Relaxed crystal structures

SiS2F12 (Pnnm), relaxed in r2SCAN+rVV10:
{"group": "Pnnm", "cell": {"a": 9.164, "b": 7.208, "c": 5.946}, "sites": [["Si", "2a", 0, 0, 0], ["S", "4g", 0.26, 0.4211, 0], ["F", "4g", 0.3248, 0.6184, 0], ["F", "8h", 0.1506, 0.4568, 0.192], ["F", "4g", 0.1556, 0.1275, 0], ["F", "8h", 0.928, 0.1394, 0.201]]}

(SF3)(BF4) (P23), no spin, relaxed in r2SCAN+rVV10:
{"group": "P23", "cell": {"a": 8.067}, "sites": [["S", "4e", 0.7951, 0.7951, 0.7951], ["B", "4e", 0.2182, 0.2182, 0.2182], ["F", "4e", 0.3157, 0.3157, 0.3157], ["F", "12j", 0.0778, 0.1601, 0.3066], ["F", "12j", 0.616, 0.2425, 0.1554]]}

(SF3)(BF4) (P212121), relaxed in r2SCAN+rVV10:
{"group": "P2_12_12_1", "cell": {"a": 7.267, "b": 7.888, "c": 9.08}, "sites": [["B", "4a", 0.2206, 0.1693, 0.267], ["S", "4a", 0.0321, 0.423, 0.0014], ["F", "4a", 0.0203, 0.0823, 0.5841], ["F", "4a", 0.0988, 0.7969, 0.7163], ["F", "4a", 0.1044, 0.1677, 0.1417], ["F", "4a", 0.1424, 0.5138, 0.1224], ["F", "4a", 0.1654, 0.2912, 0.3652], ["F", "4a", 0.2013, 0.3724, 0.9104], ["F", "4a", 0.2173, 0.0075, 0.3326]]}
